Relaxed structures: amorphous SiO2/HfO2 with an oxide layer of 75% Sr and 25% U

Each slab has the added oxide between SiO2 below and HfO2 above. Learned potentials melted, quenched and relaxed it. DFT then relaxed only its middle, for up to 12 steps.

A slab (Hf24O108Si24Sr6U2), relaxed in r2SCAN:
164
Lattice="10.5 0 0 0 10.5 0 0 0 30" pbc="T T F"
O 4.485 0.013 5.039
O 4.401 7.62 5.102
O 4.502 2.638 5.586
Si 3.951 9.093 5.638
O 2.312 8.982 5.679
O 3.802 5.15 5.781
Si 5.057 1.201 6.036
O 6.688 1.162 6.201
O 2.048 3.235 6.413
Si 3.596 3.694 6.43
Si 4.222 6.594 6.383
O 0.42 6.954 6.816
Si 1.615 8.083 6.888
O 10.227 4.294 7.039
O 8.996 0.065 7.088
O 5.656 6.439 7.125
O 4.698 9.013 7.102
O 8.428 6.353 7.314
O 2.917 7.122 7.297
Si 7.608 0.792 7.517
Si 0.862 3.185 7.514
O 4.47 0.941 7.553
Si 9.959 5.845 7.555
O 0.477 1.61 7.697
O 0.916 9.347 7.689
Si 10.395 0.1 7.95
O 4.059 3.789 7.977
Si 6.963 6.134 8.017
Si 5.059 10.08 8.25
O 6.933 4.547 8.308
O 8.03 2.126 8.389
O 6.671 10.283 8.416
O 1.39 3.783 8.94
Si 7.176 3.235 9.217
O 10.229 5.849 9.152
O 6.915 7.112 9.326
Si 4.297 3.279 9.514
O 4.13 9.758 9.473
O 10.078 10.391 9.539
O 5.756 2.512 9.598
Si 0.733 4.848 9.931
O 3.246 2.253 10.276
O 4.527 4.563 10.449
O 7.948 9.103 10.385
O 7.837 3.546 10.686
O 1.822 5.717 10.667
Si 9.285 9.832 10.846
O 10.44 3.855 10.898
Si 6.854 7.85 10.857
O 3.049 7.946 11.012
Si 4.026 9.211 10.976
O 5.595 8.969 11.336
O 5.925 6.544 11.455
Si 2.763 1.506 11.636
O 3.108 10.405 11.646
O 9.105 0.718 11.744
Si 9.055 4.07 11.664
Si 5.063 5.273 11.826
Si 2.411 6.69 11.795
O 10.122 8.875 11.906
O 1.176 1.618 12.026
O 8.948 5.577 12.113
O 7.706 7.794 12.347
O 3.643 5.866 12.464
Si 10.14 1.548 12.705
Sr 6.338 2.022 12.692
O 3.745 1.969 12.86
O 9.226 2.958 12.879
O 1.345 7.069 12.924
O 5.695 4.332 12.95
U 9.557 7.332 13.307
O 4.171 8.753 13.613
O 6.725 10.398 13.831
Sr 1.882 9.606 13.9
U 6.012 8.563 14.089
O 10.337 0.987 14.181
Si 3.598 2.105 14.537
O 9.648 5.982 14.581
O 2.624 3.344 14.729
O 7.841 8.094 14.744
Sr 3.638 5.441 14.796
O 10.437 8.597 14.93
O 5.122 2.126 15.125
O 3.022 0.785 15.299
O 5.516 6.906 15.255
Sr 8.587 10.256 15.583
Sr 7.566 5.098 15.652
Sr 0.62 2.748 15.898
O 2.003 6.814 16.025
O 5.46 9.444 16.229
Hf 0.426 7.937 16.814
Hf 4.685 0.82 16.855
O 9.078 3.773 17.161
O 7.373 6.808 17.156
O 3.985 5.76 17.302
Hf 5.563 7.58 17.335
O 6.397 3.819 17.357
Si 2.375 6.034 17.446
O 8.799 1.137 17.479
O 1.528 4.65 17.505
O 9.877 6.415 17.532
O 1.211 9.582 17.642
O 9.306 8.956 17.702
O 3.869 2.652 17.861
O 0.911 1.728 17.97
O 3.399 0.136 18.165
O 6.188 0.981 18.278
Hf 7.695 2.612 18.316
O 1.771 7.116 18.501
Hf 10.242 4.616 18.583
O 6.8 8.762 18.627
Hf 10.188 0.209 18.681
Hf 4.943 4.242 18.691
Hf 8.423 7.428 18.719
O 4.176 8.204 18.721
O 5.908 6.16 19.037
Hf 2.533 1.718 19.128
Hf 2.396 9.026 19.321
O 9.041 3.114 19.702
O 9.318 5.874 19.875
Hf 6.575 10.272 19.897
O 6.062 3.132 19.957
O 3.625 5.309 20.029
O 0.385 9.156 20.045
O 8.499 0.125 20.09
O 0.964 3.958 20.122
O 0.685 1.217 20.417
Hf 4.692 7.053 20.352
O 2.949 0.15 20.572
O 3.447 2.737 20.642
O 8.551 7.976 20.906
O 5.809 8.755 21.008
O 2.955 7.97 21.123
Hf 10.184 2.728 21.378
Hf 2.409 4.458 21.491
Hf 5.11 2.728 21.848
Hf 9.806 6.282 21.822
Hf 9.741 9.687 21.75
O 5.906 0.651 21.947
O 5.778 6.376 21.907
O 1.362 6.021 22.091
Hf 2.265 0.93 22.326
O 9.455 4.355 22.373
Hf 7.127 7.973 22.408
O 9.414 1.187 22.469
O 1.513 2.858 22.499
O 4.147 4.482 22.601
O 0.98 9.985 22.63
O 6.935 3.062 22.664
O 10.393 7.896 22.878
Hf 1.984 8.054 22.881
O 8.069 9.652 23.025
O 8.191 6.395 23.114
O 3.981 1.672 23.15
Hf 7.703 1.311 23.584
Hf 4.788 6.195 23.623
O 3.101 9.786 23.582
Hf 5.021 10.237 23.563
O 5.586 8.266 23.734
Hf 7.827 4.438 23.799
O 3.034 6.926 24.126
O 6.173 5.196 24.598
O 8.426 2.782 24.703
O 6.261 0.619 24.754

A slab (Hf24O108Si24Sr6U2), relaxed in r2SCAN:
164
Lattice="10.5 0 0 0 10.5 0 0 0 29" pbc="T T F"
O 0.985 2.749 5.048
O 1.237 5.369 5.174
O 4.037 5.784 5.245
O 2.121 0.061 5.421
O 10.129 0.573 5.422
O 2.299 7.861 5.399
O 9.185 4.072 5.63
Si 0.334 4.105 5.745
O 6.572 4.59 5.733
Si 2.515 6.272 5.722
O 8.583 8.67 5.727
Si 1.067 1.28 5.757
O 7.373 2.01 5.809
O 6.233 7.219 5.793
Si 5.492 5.781 6.059
Si 7.741 3.559 6.261
Si 1.964 9.177 6.296
Si 9.562 9.841 6.335
O 6.373 9.893 6.266
Si 7.108 8.425 6.426
Si 7.122 0.737 6.825
O 0.416 9.106 6.846
O 1.441 1.63 7.326
O 0.587 4.054 7.345
O 2.531 6.176 7.34
O 8.574 0.166 7.352
O 5.068 5.57 7.62
O 2.905 9.26 7.622
O 7.752 3.458 7.917
O 3.155 3.699 7.89
O 7.347 8.009 7.985
O 6.284 1.317 8.081
Si 1.657 3.068 8.062
Si 3.575 5.255 8.174
O 0.625 8.619 9.124
Si 2.107 9.305 9.107
Si 7.322 4.005 9.416
O 7.133 5.658 9.424
Si 7.529 7.239 9.413
Si 5.663 1.62 9.493
O 1.777 0.287 9.621
O 4.098 1.371 9.639
O 1.683 2.774 9.665
O 3.607 5.615 9.741
O 5.923 3.203 9.757
O 9.093 7.142 9.944
Si 2.581 1.519 10.246
Si 10.095 8.399 10.325
O 2.9 8.622 10.314
O 6.66 0.621 10.387
O 6.793 8.302 10.438
O 8.259 3.545 10.636
O 9.032 9.634 10.556
Si 7.43 9.722 10.96
Si 3.694 5.62 11.369
O 0.538 7.913 11.556
O 2.721 1.442 11.838
Si 2.202 8.268 11.799
O 2.851 4.373 11.912
O 5.236 5.596 11.912
O 2.991 6.884 12.047
Sr 9.358 5.322 12.121
U 7.273 2.06 12.447
O 5.197 2.221 12.366
O 7.279 10.123 12.496
O 2.357 9.302 12.945
Si 3.742 1.741 13.073
O 7.069 4.055 13.129
O 9.082 2.139 13.169
O 0.532 4.182 13.226
Si 6.223 5.498 13.199
O 7.425 6.566 13.32
Si 2.099 4.252 13.392
O 3.02 2.947 13.933
O 4.177 0.695 14.203
O 6.931 1.494 14.259
O 2.514 5.508 14.359
O 5.428 5.359 14.649
Sr 6.08 9.405 14.601
Sr 2.095 10.103 15.134
O 8.586 10.417 15.185
Hf 9.079 1.804 15.27
Sr 5.414 2.888 15.412
O 0.066 8.591 15.464
O 0.473 1.592 15.719
Sr 7.771 5.75 15.845
Hf 3.74 5.926 15.768
O 4.301 7.912 15.833
Si 9.149 9.113 15.926
O 7.818 8.153 15.955
O 7.978 3.261 16.123
O 0.706 4.152 16.405
O 3.769 4.106 16.63
O 9.191 1.52 17.632
U 0.796 2.776 17.608
O 2.874 6.581 17.608
O 2.634 9.435 17.605
O 9.243 9.402 17.58
O 2.673 1.611 17.718
Sr 0.752 7.915 17.689
O 5.971 9.484 17.694
O 6.058 4.213 17.841
O 9.032 6.645 17.775
O 6.014 6.872 17.783
O 5.852 1.759 17.855
Hf 4.274 8.287 17.913
Hf 7.574 8.216 18.149
Hf 7.711 2.997 18.244
Hf 4.185 3.08 18.342
O 9.657 3.928 18.468
O 2.121 3.936 18.774
Hf 2.464 0.207 19.267
Hf 5.921 0.335 19.338
Hf 9.455 0.259 19.288
Hf 5.991 5.604 19.385
Hf 9.316 5.629 19.439
Hf 2.633 5.713 19.447
O 0.667 1.712 19.549
O 0.679 9.694 19.456
O 4.232 9.684 19.542
O 7.699 9.682 19.585
O 7.642 4.448 19.735
O 4.317 4.499 19.746
O 0.724 6.506 19.745
O 7.706 1.694 19.826
O 4.235 7.043 19.786
O 4.18 1.684 19.884
O 7.667 6.997 19.874
O 2.45 0.55 21.504
O 5.959 0.554 21.502
O 9.46 0.553 21.497
O 2.448 5.802 21.506
O 5.957 5.807 21.502
O 9.455 5.806 21.508
O 2.453 3.074 21.704
O 5.956 3.078 21.694
O 9.454 3.081 21.696
O 2.463 8.327 21.701
O 5.962 8.33 21.692
O 9.465 8.328 21.701
Hf 0.702 1.96 21.987
Hf 4.206 1.963 21.989
Hf 7.707 1.962 21.983
Hf 0.712 7.211 21.994
Hf 4.212 7.214 21.988
Hf 7.712 7.213 21.988
Hf 2.454 4.546 23.089
Hf 5.957 4.548 23.083
Hf 9.454 4.546 23.089
Hf 2.463 9.796 23.089
Hf 5.965 9.796 23.084
Hf 9.465 9.799 23.085
O 0.706 0.585 23.459
O 4.208 0.587 23.457
O 7.716 0.587 23.453
O 0.7 3.394 23.516
O 4.208 3.398 23.514
O 7.704 3.397 23.512
O 0.706 5.835 23.466
O 4.204 5.838 23.455
O 7.703 5.839 23.461
O 0.717 8.643 23.521
O 4.218 8.646 23.516
O 7.712 8.646 23.514

A slab (Hf24O108Si24Sr6U2), relaxed in r2SCAN:
164
Lattice="10.5 0 0 0 10.5 0 0 0 29" pbc="T T F"
O 5.09 1.649 5.04
O 3.092 10.142 5.023
O 2.459 2.173 5.056
O 7.808 2.2 5.305
O 2.63 7.328 5.33
Si 3.602 1.123 5.526
O 10.441 2.784 5.62
O 6.095 4.151 5.567
O 2.141 4.635 5.714
O 9.418 0.23 5.784
Si 6.279 2.517 5.757
O 0.182 6.115 5.776
Si 3.26 8.761 5.873
Si 1.507 3.139 5.953
Si 9.194 1.832 6.082
Si 1.749 6.162 6.106
O 4.846 8.746 6.097
O 8.343 5.433 6.213
O 9.32 8.074 6.34
O 6.265 6.781 6.513
Si 6.777 5.261 6.557
O 7.219 9.412 6.635
Si 9.443 6.507 6.712
Si 8.832 9.543 6.736
Si 6.088 8.315 7.003
O 3.617 1.126 7.157
O 6.202 2.205 7.356
O 2.619 8.9 7.351
O 1.699 2.822 7.548
O 8.988 1.961 7.707
O 1.749 6.509 7.713
O 6.53 4.688 8.057
Si 3.077 2.262 8.184
O 9.324 9.931 8.235
O 4.138 3.494 8.284
O 9.465 6.393 8.343
Si 5.746 3.326 8.434
Si 2.61 7.685 8.425
O 5.972 8.357 8.636
O 3.969 6.852 8.739
Si 9.301 0.913 8.92
O 0.256 1.122 9.582
O 2.794 1.613 9.598
Si 5.192 7.407 9.673
O 1.957 8.44 9.706
O 6.024 2.678 9.848
Si 9.659 6.043 9.93
O 8.243 1.061 10.111
O 5.98 6.173 10.342
Si 1.486 1.538 10.511
O 0.737 5.773 10.455
O 9.27 4.553 10.655
O 8.866 7.221 10.714
O 4.649 8.31 10.921
Si 1.554 9.102 11.109
O 1.111 2.99 11.209
Si 5.537 2.638 11.387
Si 0.288 4.442 11.388
O 10.489 9.07 11.355
O 1.878 0.204 11.452
Si 7.902 0.759 11.672
O 4.011 2.67 11.72
Si 9.069 8.416 11.815
O 7.915 9.595 11.775
O 6.194 4.06 11.917
Si 5.858 5.642 11.89
O 6.393 1.36 12.011
O 2.406 8.253 12.248
O 4.289 6.133 12.338
Si 4.007 7.762 12.319
O 8.824 1.454 12.774
O 6.898 6.248 12.903
O 0.337 4.733 12.968
O 9.193 7.946 13.325
Sr 2.796 3.35 13.487
O 4.51 8.502 13.648
Sr 8.148 4.172 13.67
O 4.223 0.841 13.775
U 2.839 10.184 14.15
O 1.68 1.327 14.306
O 5.709 3.686 14.508
Sr 6.988 7.907 14.486
Sr 0.232 6.871 14.643
O 1.326 9.18 14.715
Sr 9.89 0.669 14.76
Sr 6.292 1.237 14.975
O 8.614 5.991 15.541
O 7.994 9.821 15.546
O 8.362 2.536 15.646
O 3.495 2.796 16.08
Hf 5.033 4.352 16.113
O 3.387 5.593 16.086
O 3.71 9.959 16.119
O 6.234 5.541 17.235
O 9.653 7.946 17.267
O 9.467 0.777 17.424
O 6.07 3.069 17.357
Hf 8.234 6.267 17.399
O 1.511 0.801 17.543
Hf 8.141 2.409 17.546
O 6.971 7.974 17.512
Hf 8.292 9.57 17.459
O 6.866 0.655 17.576
O 1.216 4.363 17.64
O 1.944 7.883 17.676
U 2.584 2.644 17.781
Hf 2.772 6.022 17.934
Hf 2.906 9.735 17.869
O 8.577 4.345 18.05
O 3.907 1.228 18.474
O 3.928 4.154 18.457
O 4.327 6.593 18.939
O 4.559 9.389 18.905
Hf 5.929 4.388 19.012
Hf 0.13 0.73 19.147
Hf 0.288 7.892 19.057
Hf 5.731 0.691 19.18
Hf 10.377 4.437 19.224
O 9.558 6.28 19.155
Hf 5.834 7.813 19.186
O 9.645 2.508 19.258
O 9.586 9.528 19.292
O 1.702 2.552 19.584
O 1.521 6.044 19.62
O 1.631 9.652 19.609
O 6.737 2.554 19.663
O 6.92 6.074 19.669
O 6.94 9.593 19.679
O 0.448 0.841 21.279
O 5.697 0.836 21.29
O 0.443 4.337 21.279
O 5.693 4.331 21.292
O 0.445 7.838 21.28
O 5.694 7.827 21.292
O 2.977 0.836 21.474
O 8.226 0.834 21.484
O 2.973 4.34 21.477
O 8.22 4.331 21.492
O 2.975 7.838 21.476
O 8.223 7.833 21.487
Hf 1.86 2.587 21.758
Hf 7.109 2.581 21.779
Hf 1.859 6.088 21.76
Hf 7.109 6.082 21.779
Hf 1.86 9.588 21.76
Hf 7.112 9.583 21.774
Hf 4.443 0.834 22.871
Hf 9.701 0.835 22.869
Hf 4.442 4.335 22.873
Hf 9.7 4.332 22.871
Hf 4.442 7.834 22.873
Hf 9.699 7.834 22.87
O 0.496 2.587 23.236
O 0.495 6.085 23.237
O 0.494 9.59 23.235
O 5.738 9.584 23.242
O 3.296 2.587 23.287
O 5.739 2.581 23.251
O 8.553 2.581 23.304
O 3.296 6.088 23.292
O 5.739 6.08 23.251
O 8.555 6.085 23.3
O 3.295 9.586 23.295
O 8.553 9.585 23.301

A slab (Hf24O108Si24Sr6U2), relaxed in r2SCAN:
164
Lattice="10.5 0 0 0 10.5 0 0 0 29" pbc="T T F"
O 4.387 8.602 5.029
O 2.157 7.042 5.169
O 7.006 9.18 5.194
O 1.742 9.541 5.247
O 4.971 0.527 5.439
O 9.665 8.575 5.456
Si 2.89 8.423 5.604
Si 5.517 9.542 5.745
O 10.315 5.756 5.848
O 5.868 2.868 5.883
O 2.182 4.626 5.908
O 10.125 0.453 5.976
O 7.888 6.806 5.952
Si 8.16 8.385 6.027
O 8.047 4.34 6.053
Si 1.388 6 6.146
Si 0.329 9.527 6.066
O 3.144 2.26 6.191
Si 4.702 1.822 6.35
O 0.4 2.81 6.367
Si 8.85 5.644 6.517
Si 1.938 3.24 6.671
Si 7.188 3.207 6.775
Si 9.874 1.693 6.948
O 8.286 2.009 6.931
O 3.113 8.473 7.221
O 5.635 9.435 7.359
O 8.072 8.752 7.622
O 0.643 9.047 7.604
O 1.496 6.551 7.677
O 4.987 1.571 7.943
O 8.966 5.626 8.14
Si 1.843 8.073 8.145
O 6.578 3.609 8.245
O 1.97 3.516 8.256
O 10.328 1.296 8.433
Si 6.776 9.222 8.486
Si 5.499 2.638 9.044
O 7.462 10.387 9.41
O 6.014 8.176 9.495
O 4.089 3.066 9.693
O 2.21 8.202 9.687
Si 2.502 3.357 9.753
Si 8.987 5.812 9.779
Si 0.104 1.428 9.989
O 6.389 2.007 10.232
O 10.495 5.503 10.295
O 8.637 7.312 10.336
O 1.363 2.369 10.396
Si 7.675 1.051 10.512
O 7.936 4.779 10.488
O 0.471 10.489 10.536
O 9.111 1.854 10.557
O 2.436 4.688 10.631
Si 5.782 7.795 11.051
O 4.646 10.485 11.099
Si 2.57 8.094 11.248
Si 1.177 5.351 11.395
O 6.089 6.289 11.48
O 4.192 7.96 11.525
O 5.541 3.923 11.71
Si 6.881 4.889 11.742
O 1.863 6.769 11.87
Si 8.488 7.953 11.865
O 6.928 8.599 11.916
O 7.432 0.711 12.071
O 9.592 9.099 12.07
O 1.931 9.268 12.148
Si 0.446 10.011 12.093
U 5.285 0.775 12.587
O 0.709 4.614 12.734
O 3.74 2.415 12.826
O 8.68 6.827 12.978
O 7.5 4.468 13.143
O 0.295 0.642 13.207
Si 4.943 3.501 13.158
Sr 8.89 2.418 13.527
O 6.004 2.28 13.761
O 4.492 4.607 14.19
Sr 3.666 7.052 14.229
O 0.41 7.892 14.167
O 4.692 10.141 14.152
U 10.302 6.173 14.433
Sr 2.089 3.433 14.517
O 9.637 4.467 14.955
O 1.739 5.759 15.194
Sr 7.018 5.332 15.428
O 2.514 8.994 15.434
Sr 0.239 10.065 15.472
O 9.289 1.597 15.821
Hf 3.793 10.35 15.988
O 5.258 6.895 16.071
O 9.152 6.962 16.069
O 2.342 1.315 16.287
O 5.305 1.08 16.54
Sr 2.081 7.344 17.166
Hf 9.125 2.23 17.605
O 7.327 3.412 17.612
O 4.163 9.059 17.601
O 0.376 3.46 17.713
O 0.086 8.83 17.698
O 7.324 6.041 17.756
O 7.274 8.548 17.919
O 3.894 3.046 18.018
Hf 5.571 7.182 17.967
Hf 9.081 7.289 18.038
Hf 5.839 2.021 18.113
Hf 1.959 2.185 18.098
O 0.37 6.202 18.246
O 3.681 6.118 18.31
O 0.093 1.04 18.442
O 7.734 0.96 18.436
O 2.401 0.593 19.212
O 5.419 0.529 19.412
Hf 4.017 4.566 19.412
Hf 0.14 4.673 19.406
Hf 7.36 4.722 19.354
Hf 0.476 9.801 19.354
Hf 7.193 9.81 19.403
Hf 3.854 9.724 19.465
O 5.686 5.796 19.619
O 8.945 5.939 19.697
O 9.07 3.351 19.775
O 2.038 3.643 19.801
O 9.107 8.889 19.842
O 5.704 3.304 19.87
O 5.537 8.511 19.89
O 2.1 8.599 19.853
O 0.339 4.543 21.537
O 3.839 4.544 21.539
O 7.341 4.54 21.538
O 0.347 9.794 21.533
O 3.846 9.789 21.534
O 7.34 9.793 21.536
O 0.339 2.018 21.731
O 3.842 2.016 21.724
O 7.337 2.015 21.729
O 0.336 7.267 21.732
O 3.84 7.264 21.735
O 7.344 7.263 21.726
Hf 2.09 3.133 22.017
Hf 5.589 3.135 22.019
Hf 9.088 3.133 22.02
Hf 2.089 8.38 22.017
Hf 5.593 8.381 22.018
Hf 9.089 8.383 22.017
Hf 0.341 0.545 23.118
Hf 3.842 0.545 23.116
Hf 7.339 0.547 23.12
Hf 0.335 5.795 23.123
Hf 3.837 5.795 23.124
Hf 7.34 5.797 23.121
O 2.094 1.691 23.541
O 5.588 1.696 23.547
O 9.088 1.696 23.547
O 2.087 4.499 23.493
O 5.587 4.503 23.494
O 9.088 4.503 23.493
O 2.083 6.941 23.547
O 5.593 6.944 23.545
O 2.094 9.749 23.488
O 5.593 9.752 23.491
O 9.094 9.756 23.485
O 9.086 6.947 23.552

A slab (Hf24O108Si24Sr6U2), relaxed in r2SCAN:
164
Lattice="10.5 0 0 0 10.5 0 0 0 29" pbc="T T F"
O 2.104 0.169 5.146
O 1.002 2.716 5.083
O 2.278 7.878 5.105
O 9.487 4.816 5.2
O 1.642 5.239 5.212
O 3.65 2.209 5.348
O 10.461 9.365 5.408
Si 0.465 4.179 5.625
Si 2.14 1.703 5.698
Si 1.547 9.244 5.687
O 6.905 5.936 5.848
O 4.192 6.049 5.79
Si 2.596 6.413 5.81
O 9.032 7.354 5.791
O 7.857 9.764 5.754
O 5.622 3.816 5.947
O 6.033 1.217 6.12
Si 8.516 5.862 6.061
Si 9.152 8.893 6.219
Si 4.952 2.414 6.296
Si 5.515 5.344 6.463
Si 6.982 0.121 6.822
O 0.287 3.91 7.215
O 2.01 1.713 7.334
O 1.738 9.137 7.29
O 2.138 6.531 7.365
O 8.753 5.523 7.625
O 6.092 9.52 7.652
O 8.085 0.843 7.806
O 4.447 2.524 7.846
O 9.304 9.105 7.855
O 5.449 5.414 8.099
O 3.814 0.083 8.214
Si 2.284 7.912 8.187
Si 9.769 4.477 8.316
Si 3.244 1.565 8.376
O 3.886 8.082 8.436
Si 4.805 9.402 8.623
Si 8.953 10.368 8.789
O 10.254 0.668 9.334
O 9.055 3.43 9.333
O 10.471 5.573 9.374
Si 4.88 5.42 9.577
O 2.922 2.307 9.704
O 1.645 8.101 9.715
O 3.272 5.464 9.986
O 8.153 9.744 10.046
O 5.716 6.644 10.214
O 5.282 9.265 10.193
O 5.074 4.132 10.628
Si 0.157 0.799 10.907
Si 10.148 6.152 10.86
Si 8.993 3.327 10.988
O 9.219 7.5 11.117
Si 5.2 7.905 11.143
O 1.757 0.735 11.17
Si 2.844 1.947 11.24
Si 1.992 7.795 11.324
O 10.175 2.266 11.425
Si 3.599 4.584 11.38
O 3.601 7.69 11.422
Si 8.773 9.103 11.433
O 9.387 4.862 11.585
O 1.088 6.432 11.604
O 10.139 9.982 11.644
O 7.628 2.939 11.674
O 2.459 3.45 11.775
O 4.087 1.345 12.013
Sr 6.662 5.128 12.477
O 5.981 7.628 12.491
O 1.72 8.699 12.672
O 7.876 9.468 12.675
O 4.008 5.215 12.752
Sr 6.465 1.248 13.184
U 2.887 0.031 13.529
O 4.432 9.5 13.572
O 1.501 1.267 13.674
Sr 1.264 3.804 14.111
Sr 4.069 7.099 14.166
Sr 7.371 8.192 14.594
O 6.516 3.504 14.716
O 6.337 6.079 14.749
O 3.919 1.237 14.82
O 9.697 7.029 14.788
O 7.562 1.024 15.358
O 1.849 6.756 15.36
U 0.522 8.231 15.4
O 9.764 3.421 15.542
Si 5.838 4.769 15.539
O 2.057 9.712 15.552
O 4.229 4.881 15.707
O 9.395 9.387 15.816
O 2.067 2.88 16.133
Hf 7.951 2.858 16.215
Hf 2.966 1.114 16.589
O 4.246 7.485 16.608
O 6.635 4.519 16.993
Hf 8.099 10.447 17.031
Hf 3.111 5.796 17.207
O 4.622 0.029 17.306
O 9.271 1.578 17.298
Hf 0.371 2.954 17.294
O 1.187 0.968 17.521
O 1.171 4.978 17.517
O 6.697 8.81 17.465
O 0.345 7.742 17.568
O 6.847 1.626 17.775
O 9.124 4.081 18.061
Hf 4.516 8.622 18.184
Hf 9.991 5.903 18.288
O 4.356 4.9 18.409
O 3.45 1.935 18.532
O 2.977 7.214 18.722
O 8.142 6.588 18.767
Hf 5.299 1.235 18.895
Hf 6.162 5.011 18.963
O 2.899 9.726 19.015
O 8.48 9.958 18.991
Hf 1.428 8.301 19.316
Hf 7.39 8.355 19.347
Hf 1.791 1.066 19.422
O 0.533 2.659 19.519
Sr 8.578 2.029 19.593
O 5.704 6.955 19.611
O 5.924 3.105 19.78
O 5.675 9.911 19.759
O 0.361 6.596 19.887
O 0.512 10.053 19.899
O 1.788 1.319 21.474
O 7.035 1.315 21.462
O 1.791 4.816 21.481
O 7.038 4.822 21.465
O 1.788 8.312 21.474
O 7.036 8.313 21.469
O 4.508 1.307 21.663
O 9.764 1.317 21.664
O 4.513 4.81 21.671
O 9.765 4.814 21.668
O 4.512 8.308 21.669
O 9.763 8.315 21.662
Hf 5.624 3.059 21.946
Hf 0.381 3.065 21.963
Hf 0.382 6.565 21.959
Hf 5.63 6.56 21.956
Hf 0.379 10.064 21.954
Hf 5.626 10.06 21.951
Hf 8.291 1.314 23.048
Hf 3.044 1.306 23.059
Hf 3.047 4.807 23.064
Hf 8.291 4.814 23.051
Hf 3.044 8.306 23.06
Hf 8.294 8.314 23.051
O 1.752 3.059 23.438
O 6.999 3.066 23.414
O 1.752 6.566 23.436
O 7.001 6.565 23.43
O 1.752 10.064 23.425
O 7 10.07 23.42
O 4.196 3.054 23.482
O 9.44 3.063 23.484
O 4.196 6.556 23.487
O 9.441 6.566 23.477
O 4.195 10.056 23.484
O 9.441 10.064 23.477

A slab (Hf24O108Si24Sr6U2), relaxed in r2SCAN:
164
Lattice="10.5 0 0 0 10.5 0 0 0 30" pbc="T T F"
O 3.56 4.599 5.433
O 1.228 3.155 5.636
O 6.222 5.467 5.687
O 5.62 2.829 5.76
O 1.014 5.761 5.786
O 0.452 0.403 6.031
O 6.392 0.08 6.144
Si 5.069 4.354 6.08
Si 2.032 4.522 6.085
O 8.871 6.285 6.101
O 6.923 8.059 6.209
O 0.21 8.219 6.291
Si 7.275 6.494 6.442
Si 0.953 1.858 6.597
Si 10.4 6.647 6.587
Si 6.131 1.59 6.712
Si 7.186 9.444 7.023
Si 10.399 9.663 6.964
O 8.786 9.761 7.134
O 2.431 1.623 7.207
O 7.603 1.926 7.271
O 10.278 2.245 7.651
O 4.848 4.446 7.687
O 2.263 4.556 7.697
O 5.017 1.381 7.865
O 8.531 4.134 8.027
O 7.056 6.276 8.034
Si 8.781 2.547 8.158
O 0.083 6.417 8.198
Si 3.51 1.493 8.399
O 0.661 9.747 8.409
O 6.623 9.384 8.558
Si 3.548 4.322 8.656
Si 7.683 5.137 8.965
O 3.064 0.186 9.208
O 3.448 2.837 9.303
Si 1.695 9.94 9.644
O 8.639 2.095 9.689
O 3.621 5.388 9.834
Si 10.218 6.439 9.764
O 6.6 4.425 9.915
O 8.747 5.827 9.956
Si 6.378 9.369 10.196
O 2.298 8.638 10.418
O 4.82 9.294 10.539
O 0.809 0.395 10.598
O 0.755 5.484 10.565
O 10.192 7.876 10.551
O 6.884 0.352 10.7
Si 7.897 1.556 10.998
O 7.047 8.139 11.052
Si 3.873 5.529 11.408
Si 3.634 8.619 11.412
Si 6.592 4.337 11.542
O 4.131 7.073 11.672
O 7.211 2.826 11.829
Si 0.131 0.52 12.039
O 9.035 0.944 11.985
O 5.017 4.497 11.957
Si 1.054 5.433 12.156
O 7.298 5.617 12.217
Si 10.244 8.023 12.188
O 2.624 5.04 12.337
Si 7.28 7.282 12.474
O 0.856 6.948 12.745
O 0.139 9.516 12.693
O 0.873 1.696 12.803
O 8.846 7.593 12.824
O 3.294 9.285 12.805
O 0.157 4.327 12.883
O 4.238 1.665 13.328
O 6.405 7.603 13.746
Si 0.52 2.964 13.792
Sr 7.666 1.442 14.254
Sr 3.947 3.826 14.375
O 6.051 10.216 14.374
U 4.048 0.155 14.476
O 9.681 2.646 14.599
O 1.741 3.25 14.745
O 6.319 3.415 14.919
O 2.21 0.212 15.178
Sr 8.912 5.01 15.412
Sr 1.737 8.315 15.405
O 10.29 7.042 15.681
Hf 6.385 8.583 15.703
O 4.239 8.917 15.697
O 8.199 9.65 16.138
O 4.551 1.608 16.171
O 7.526 7.079 16.362
O 7.54 1.679 16.62
Sr 0.66 1.92 16.616
U 5.961 2.981 16.879
Hf 9.243 8.021 16.947
O 4.367 4.276 17.03
O 0.021 4.183 17.113
O 7.373 4.408 17.186
O 0.345 9.348 17.197
O 6.158 9.353 17.583
Hf 7.62 0.141 17.965
Sr 4.039 10.237 18.139
O 5.523 6.435 18.511
O 9.248 6.552 18.526
O 1.929 1.038 18.609
O 9.475 1.116 18.607
O 5.939 1.355 18.59
O 2.072 5.901 18.726
Hf 0.146 4.936 18.832
Hf 7.238 5.547 18.89
Hf 4.062 5.211 18.981
O 8.754 9.103 18.972
O 2.372 8.861 19.091
Hf 0.55 10.048 19.066
O 5.97 4.046 19.43
O 8.791 4.075 19.552
O 3.664 3.369 19.841
O 0.703 3.373 19.955
Hf 2.21 2.087 20.3
Hf 5.549 2.28 20.337
Hf 9.302 2.3 20.261
Hf 2.052 7.34 20.285
Hf 9.197 7.622 20.365
O 0.381 8.724 20.565
O 3.983 0.991 20.744
O 7.456 1.427 20.705
O 0.29 6.234 20.716
O 3.732 6.254 20.726
O 7.602 6.41 20.711
O 0.421 0.958 20.803
O 2.167 2.256 22.427
O 5.67 2.259 22.424
O 9.161 2.262 22.428
O 2.183 7.505 22.42
O 5.677 7.508 22.42
O 9.169 7.51 22.427
O 2.176 4.978 22.62
O 5.676 4.98 22.623
O 9.175 4.984 22.63
O 2.172 10.23 22.616
O 5.676 10.233 22.615
O 9.174 10.232 22.619
Hf 0.423 0.846 22.91
Hf 3.924 0.847 22.905
Hf 7.424 0.851 22.907
Hf 0.428 6.093 22.91
Hf 3.927 6.096 22.907
Hf 7.424 6.099 22.912
Hf 2.173 3.51 24.013
Hf 5.672 3.51 24.012
Hf 9.171 3.511 24.017
Hf 2.178 8.758 24.005
Hf 5.677 8.761 24.005
Hf 9.175 8.762 24.01
O 0.417 2.214 24.383
O 3.922 2.216 24.38
O 7.417 2.217 24.385
O 0.427 4.656 24.442
O 3.921 4.659 24.438
O 7.422 4.661 24.442
O 0.432 7.464 24.377
O 3.931 7.467 24.378
O 7.421 7.469 24.384
O 0.425 9.905 24.436
O 3.925 9.909 24.43
O 7.427 9.911 24.433
